Relaxed surfaces of Li4Hf3S8 (R-3m)

Miller indices refer to the conventional cell with roughly a = 7.2 Å, c = 18.3 Å. A slab's termination, or an adsorbate's site, needn't be the most stable one. Unless it was free, the lattice is the bulk crystal's, which may come from another functional.

A (0001) slab (6 Hf, 8 Li and 16 S atoms), relaxed in r2SCAN+rVV10 with the first 12 atoms held:
30
Lattice="7.3046 0 0 -3.6523 6.3259 0 0 0 26.9426" pbc="T T F"
S -1.776 3.192 11.898
S 1.776 3.192 11.898
S 0 6.268 11.898
S 0 0 11.976
Li 1.826 1.054 13.471
Li 5.478 1.054 13.471
Li 0 4.217 13.471
Li 3.652 4.217 13.471
S 3.652 2.109 14.967
S 0 2.167 15.045
S -1.776 5.243 15.045
S 1.776 5.243 15.045
Li 2.017 3.02 8.156
Li 5.288 3.02 8.156
S 0 4.187 8.949
S 3.652 4.377 8.99
S 1.758 0.982 9.084
S 5.546 0.982 9.084
Hf 0 2.089 10.482
Hf -1.806 5.289 10.487
Hf 1.806 5.289 10.487
Hf -1.83 3.192 16.466
Hf 1.83 3.192 16.466
Hf 0 6.282 16.457
S 3.652 4.188 17.849
S 1.915 1.067 17.907
S 5.39 1.067 17.907
S 0 4.182 17.965
Li 0 1.842 18.813
Li 3.652 2.167 18.934

A (10-11) slab (12 Hf, 16 Li and 32 S atoms), relaxed in r2SCAN+rVV10 with the first 22 atoms held:
60
Lattice="7.3046 0 0 0 12.6654 0 0 0 26.9299" pbc="T T F"
S 0 2.167 11.892
S 3.652 8.499 11.892
S 3.652 2.112 11.973
S 1.876 5.19 11.973
S 5.428 5.19 11.973
S 0 8.445 11.973
S 1.776 11.523 11.973
S 5.529 11.523 11.973
Li 1.826 1.053 13.465
Li 5.478 1.053 13.465
Hf 3.652 4.22 13.465
Li 1.826 7.386 13.465
Li 5.478 7.386 13.465
Hf 0 10.552 13.465
S 1.876 3.249 14.957
S 5.428 3.249 14.957
S 0 6.272 15.038
S 3.652 6.327 14.957
S 1.776 9.581 14.957
S 5.529 9.581 14.957
S 3.652 12.605 15.038
S 0 12.659 14.957
Hf 3.76 8.411 7.903
Li 0.002 0.04 8.065
Li 1.855 5.177 8.102
S 1.821 7.501 8.715
S 5.497 7.412 8.944
S 3.674 10.513 8.942
S 1.853 1.012 9.018
S 5.464 1.04 9.013
S 0.002 4.233 9.035
S 3.648 4.155 9.03
S 0.007 10.405 9.039
Li 3.672 0.194 10.322
Hf 1.78 2.995 10.33
Hf 5.524 3.039 10.301
Li 7.299 0.159 10.585
Li 3.676 6.094 10.611
Hf 1.81 9.606 10.579
Hf 5.52 9.594 10.581
Li 7.287 5.955 10.751
Li 3.635 8.817 16.178
Li 3.646 1.947 16.345
Hf 1.868 5.177 16.349
Li 0.023 8.678 16.319
Hf 5.462 5.166 16.351
Li 0.019 1.912 16.608
Hf 1.872 11.733 16.629
Hf 5.432 11.777 16.6
S 1.812 1.066 17.917
S 5.505 1.094 17.912
S 3.659 4.367 17.891
S 3.655 10.539 17.895
S 7.301 10.617 17.9
S 0.022 4.258 17.988
S 1.844 7.36 17.986
S 5.473 7.271 18.215
Li 5.507 9.595 18.827
Li 3.654 2.066 18.865
Hf 0.108 6.361 19.027

A (0001) slab (9 Hf, 12 Li and 24 S atoms), relaxed in r2SCAN+rVV10 with the first 19 atoms held:
45
Lattice="7.3046 0 0 -3.6523 6.3259 0 0 0 32.914" pbc="T T F"
Li 1.826 1.054 13.471
Li 5.478 1.054 13.471
Li 0 4.217 13.471
Li 3.652 4.217 13.471
S 3.652 2.109 14.967
S 0 2.167 15.045
S -1.776 5.243 15.045
S 1.776 5.243 15.045
Hf 3.652 0 16.457
Hf -1.826 3.163 16.457
Hf 1.826 3.163 16.457
S 1.876 1.083 17.869
S 5.428 1.083 17.869
S 0 4.217 17.947
S 3.652 4.159 17.869
Li 0 2.109 19.443
Li 3.652 2.109 19.443
Li -1.826 5.272 19.443
Li 1.826 5.272 19.443
Li 2.015 3.019 8.156
Li 5.289 3.019 8.156
S 0 4.179 8.952
S 3.652 4.375 8.985
S 1.755 0.985 9.087
S 5.55 0.985 9.087
Hf 0 2.084 10.498
Hf -1.803 5.29 10.481
Hf 1.803 5.29 10.481
S -1.784 3.2 11.897
S 1.784 3.2 11.897
S 0 6.267 11.904
S 3.652 6.294 11.975
S 3.652 6.293 20.948
S 3.652 0.046 21.017
S 1.869 3.148 21.013
S 5.436 3.148 21.013
Hf 1.82 1.083 22.429
Hf 5.485 1.083 22.429
Hf 3.652 4.165 22.437
S 0 2.081 23.812
S 3.652 2.066 23.934
S -1.915 5.287 23.881
S 1.915 5.287 23.881
Li 0 6.058 24.783
Li 0 0.063 24.904
